Relaxed structures: R-3m CuInO2(01-12) on Fm-3m GeTe(110)

4 cells of CuInO2(01-12) on 3 of GeTe(110), with [01-1-1] along [001]; the film is strained by −2.4% and −4.4% in the plane and +4.0% along its normal. The learned potential PET-MAD placed the film on the substrate, for up to three pairs of terminations. DFT then relaxed up to 6 Å on each side of the interface, with the rest of the substrate held and the rest of the film rigid, and the same atoms of each slab alone.

The interface (36 Cu, 33 Ge, 36 In, 72 O and 33 Te atoms), relaxed in r2SCAN+rVV10:
210
Lattice="0 5.9447 0 -12.6107 0 0 0 0 60.48" pbc="T T F"
Te -12.608 2.885 6.794
Te -8.405 2.885 6.794
Te -4.201 2.885 6.794
Ge -12.607 0.172 7.087
Ge -8.404 0.172 7.087
Ge -4.2 0.172 7.087
Ge -10.505 3.04 8.681
Ge -6.302 3.04 8.681
Ge -2.098 3.04 8.681
Te -10.506 5.878 8.924
Te -6.303 5.878 8.924
Te -2.099 5.878 8.924
Te -8.407 2.919 11.124
Te -4.204 2.919 11.124
Te 0 2.919 11.124
Ge -12.609 0.193 11.207
Ge -8.405 0.193 11.207
Ge -4.202 0.193 11.207
Te -10.509 0 13.16
Te -6.305 0 13.16
Te -2.102 0 13.16
Ge -10.509 2.972 13.16
Ge -6.305 2.972 13.16
Ge -2.102 2.972 13.16
Ge -8.407 0 15.262
Ge -4.204 0 15.262
Ge 0 0 15.262
Te -8.407 2.972 15.262
Te -4.204 2.972 15.262
Te 0 2.972 15.262
Te -10.509 0 17.364
Te -6.305 0 17.364
Te -2.102 0 17.364
Ge -10.509 2.972 17.364
Ge -6.305 2.972 17.364
Ge -2.102 2.972 17.364
Ge -8.407 0 19.466
Ge -4.204 0 19.466
Ge 0 0 19.466
Te -8.407 2.972 19.466
Te -4.204 2.972 19.466
Te 0 2.972 19.466
Te -10.509 0 21.567
Te -6.305 0 21.567
Te -2.102 0 21.567
Ge -10.509 2.972 21.567
Ge -6.305 2.972 21.567
Ge -2.102 2.972 21.567
Ge -12.57 0.151 23.556
Ge -4.243 0.152 23.555
Te -8.407 2.924 23.618
Ge -8.408 0.091 23.691
Te -4.171 2.939 23.691
Te -0.034 2.938 23.691
Te -10.447 5.892 25.708
Te -6.369 5.892 25.709
Ge -2.101 3.096 25.802
Ge -10.489 3.066 25.871
Ge -6.326 3.067 25.87
Te -2.103 5.893 25.979
Ge -8.407 0.053 27.655
Te -8.408 2.835 27.817
Te -12.515 2.868 27.918
Te -4.3 2.869 27.92
Ge -12.602 5.917 27.903
Ge -4.216 5.917 27.904
O -10.023 5.454 29.851
O -6.807 5.455 29.851
O -3.654 5.563 29.857
O -0.565 5.562 29.854
In -11.553 4.169 30.465
In -8.415 4.227 30.489
In -5.277 4.169 30.464
In -2.11 4.277 30.538
Cu -10.015 1.149 30.647
Cu -6.814 1.15 30.647
Cu -0.615 1.229 30.749
Cu -3.605 1.229 30.753
O -9.99 2.892 31.208
O -6.84 2.892 31.208
O -3.646 2.988 31.254
O -0.574 2.987 31.252
O -11.557 4.806 32.595
O -8.415 4.784 32.623
O -5.274 4.807 32.594
O -2.109 4.857 32.635
Cu -11.565 0.569 33.238
Cu -5.266 0.57 33.237
Cu -2.11 0.621 33.243
Cu -8.415 0.543 33.277
In -9.991 3.513 33.312
In -6.839 3.514 33.312
In -3.693 3.578 33.344
In -0.527 3.577 33.344
O -11.579 2.237 33.983
O -8.415 2.221 33.993
O -5.252 2.238 33.983
O -2.11 2.279 33.986
O -9.992 4.047 35.462
O -6.839 4.047 35.462
O -3.686 4.047 35.462
O -0.534 4.047 35.462
In -11.568 2.756 36.119
In -8.415 2.756 36.119
In -5.263 2.756 36.119
In -2.11 2.756 36.119
Cu -9.992 5.729 36.119
Cu -6.84 5.729 36.119
Cu -3.687 5.729 36.119
Cu -0.534 5.729 36.119
O -9.992 1.466 36.777
O -6.839 1.466 36.777
O -3.686 1.466 36.777
O -0.534 1.466 36.777
O -11.568 3.175 38.285
O -8.415 3.175 38.285
O -5.263 3.175 38.285
O -2.11 3.175 38.285
In -9.992 1.884 38.943
In -6.839 1.884 38.943
In -3.686 1.884 38.943
In -0.533 1.884 38.943
Cu -11.569 4.857 38.943
Cu -8.416 4.857 38.943
Cu -5.263 4.857 38.943
Cu -2.111 4.857 38.943
O -11.568 0.594 39.601
O -8.415 0.594 39.601
O -5.263 0.594 39.601
O -2.11 0.594 39.601
O -9.992 2.303 41.109
O -6.839 2.303 41.109
O -3.686 2.303 41.109
O -0.534 2.303 41.109
In -11.568 1.012 41.766
In -8.415 1.012 41.766
In -5.263 1.012 41.766
In -2.11 1.012 41.766
Cu -9.992 3.985 41.766
Cu -6.84 3.985 41.766
Cu -3.687 3.985 41.766
Cu -0.534 3.985 41.766
O -9.992 5.667 42.425
O -6.839 5.667 42.425
O -3.686 5.667 42.425
O -0.534 5.667 42.425
O -11.568 1.431 43.932
O -8.415 1.431 43.932
O -5.263 1.431 43.932
O -2.11 1.431 43.932
In -9.992 0.14 44.59
In -6.839 0.14 44.59
In -3.686 0.14 44.59
In -0.533 0.14 44.59
Cu -11.569 3.113 44.59
Cu -8.416 3.113 44.59
Cu -5.263 3.113 44.59
Cu -2.111 3.113 44.59
O -11.568 4.795 45.248
O -8.415 4.795 45.248
O -5.263 4.795 45.248
O -2.11 4.795 45.248
O -9.992 0.559 46.756
O -6.839 0.559 46.756
O -3.686 0.559 46.756
O -0.534 0.559 46.756
Cu -9.992 2.241 47.413
Cu -6.84 2.241 47.413
Cu -3.687 2.241 47.413
Cu -0.534 2.241 47.413
In -11.568 5.213 47.414
In -8.415 5.213 47.414
In -5.263 5.213 47.414
In -2.11 5.213 47.414
O -9.992 3.923 48.072
O -6.839 3.923 48.072
O -3.686 3.923 48.072
O -0.534 3.923 48.072
O -11.567 5.748 49.531
O -8.414 5.748 49.531
O -5.261 5.748 49.531
O -2.109 5.748 49.531
Cu -11.565 1.502 50.143
Cu -8.412 1.502 50.143
Cu -5.26 1.502 50.143
Cu -2.107 1.502 50.143
In -9.99 4.493 50.23
In -6.838 4.493 50.23
In -3.685 4.493 50.23
In -0.532 4.493 50.23
O -11.566 3.182 50.812
O -8.414 3.182 50.812
O -5.261 3.182 50.812
O -2.108 3.182 50.812
O -9.989 4.907 52.414
O -6.837 4.907 52.414
O -3.684 4.907 52.414
O -0.531 4.907 52.414
Cu -9.99 0.706 52.969
Cu -6.837 0.706 52.969
Cu -3.684 0.706 52.969
Cu -0.531 0.706 52.969
In -11.566 3.497 52.958
In -8.413 3.497 52.958
In -5.261 3.497 52.958
In -2.108 3.497 52.958
O -9.99 2.38 53.688
O -6.837 2.38 53.688
O -3.685 2.38 53.688
O -0.532 2.38 53.688

The strained slab of R-3m CuInO2(01-12) alone (36 Cu, 36 In and 72 O atoms), relaxed in r2SCAN+rVV10:
144
Lattice="0 5.9447 0 -12.6107 0 0 0 0 38.4" pbc="T T F"
O -9.993 5.622 7.285
O -6.84 5.622 7.285
O -3.688 5.622 7.285
O -0.535 5.622 7.285
Cu -9.993 1.353 7.994
Cu -6.84 1.353 7.994
Cu -3.687 1.353 7.994
Cu -0.535 1.353 7.993
In -11.569 4.504 8.012
In -8.417 4.504 8.012
In -5.264 4.504 8.012
In -2.111 4.504 8.012
O -9.993 3.094 8.547
O -6.84 3.094 8.547
O -3.688 3.094 8.547
O -0.535 3.094 8.547
O -11.569 4.818 10.149
O -8.417 4.818 10.148
O -5.264 4.818 10.148
O -2.111 4.818 10.148
In -9.993 3.512 10.744
In -6.841 3.512 10.744
In -3.688 3.513 10.744
In -0.535 3.512 10.744
Cu -11.569 0.552 10.824
Cu -8.417 0.552 10.824
Cu -5.264 0.552 10.824
Cu -2.111 0.552 10.824
O -11.57 2.253 11.431
O -8.417 2.253 11.431
O -5.264 2.253 11.431
O -2.112 2.253 11.431
O -9.993 4.069 12.897
O -6.841 4.069 12.897
O -3.688 4.069 12.897
O -0.535 4.069 12.897
In -11.57 2.778 13.555
In -8.417 2.778 13.555
In -5.264 2.778 13.555
In -2.112 2.778 13.555
Cu -9.994 5.751 13.555
Cu -6.841 5.751 13.555
Cu -3.689 5.751 13.555
Cu -0.536 5.751 13.555
O -9.994 1.488 14.213
O -6.841 1.488 14.213
O -3.688 1.488 14.213
O -0.536 1.488 14.213
O -11.57 3.196 15.721
O -8.417 3.196 15.721
O -5.264 3.196 15.721
O -2.112 3.196 15.721
In -9.993 1.906 16.379
In -6.841 1.906 16.379
In -3.688 1.906 16.379
In -0.535 1.906 16.379
Cu -11.57 4.879 16.378
Cu -8.418 4.879 16.378
Cu -5.265 4.879 16.378
Cu -2.112 4.879 16.378
O -11.57 0.616 17.037
O -8.417 0.616 17.037
O -5.265 0.616 17.037
O -2.112 0.616 17.037
O -9.993 2.325 18.545
O -6.841 2.325 18.545
O -3.688 2.325 18.545
O -0.535 2.325 18.545
In -11.57 1.034 19.202
In -8.417 1.034 19.202
In -5.264 1.034 19.202
In -2.112 1.034 19.202
Cu -9.994 4.007 19.202
Cu -6.841 4.007 19.202
Cu -3.689 4.007 19.202
Cu -0.536 4.007 19.202
O -9.994 5.689 19.86
O -6.841 5.689 19.86
O -3.688 5.689 19.86
O -0.536 5.689 19.86
O -11.57 1.453 21.368
O -8.417 1.453 21.368
O -5.264 1.453 21.368
O -2.112 1.453 21.368
In -9.993 0.162 22.026
In -6.841 0.162 22.026
In -3.688 0.162 22.026
In -0.535 0.162 22.026
Cu -11.57 3.135 22.026
Cu -8.418 3.135 22.026
Cu -5.265 3.135 22.026
Cu -2.112 3.135 22.026
O -11.57 4.817 22.684
O -8.417 4.817 22.684
O -5.265 4.817 22.684
O -2.112 4.817 22.684
O -9.993 0.581 24.192
O -6.841 0.581 24.192
O -3.688 0.581 24.192
O -0.535 0.581 24.192
Cu -9.994 2.263 24.849
Cu -6.841 2.263 24.849
Cu -3.689 2.263 24.849
Cu -0.536 2.263 24.849
In -11.57 5.235 24.849
In -8.417 5.235 24.849
In -5.264 5.235 24.849
In -2.112 5.235 24.849
O -9.994 3.945 25.508
O -6.841 3.945 25.508
O -3.688 3.945 25.508
O -0.536 3.945 25.508
O -11.569 5.77 26.966
O -8.416 5.77 26.966
O -5.263 5.77 26.966
O -2.111 5.77 26.966
Cu -11.567 1.524 27.578
Cu -8.414 1.524 27.578
Cu -5.262 1.524 27.578
Cu -2.109 1.524 27.578
In -9.992 4.514 27.666
In -6.84 4.514 27.666
In -3.687 4.514 27.666
In -0.534 4.514 27.666
O -11.568 3.204 28.248
O -8.416 3.204 28.248
O -5.263 3.204 28.248
O -2.11 3.204 28.248
O -9.991 4.929 29.85
O -6.839 4.929 29.85
O -3.686 4.929 29.85
O -0.533 4.929 29.85
Cu -9.991 0.728 30.405
Cu -6.839 0.728 30.405
Cu -3.686 0.728 30.405
Cu -0.533 0.728 30.405
In -11.568 3.519 30.394
In -8.415 3.519 30.394
In -5.262 3.519 30.394
In -2.11 3.519 30.394
O -9.992 2.402 31.123
O -6.839 2.402 31.123
O -3.687 2.402 31.123
O -0.534 2.402 31.123
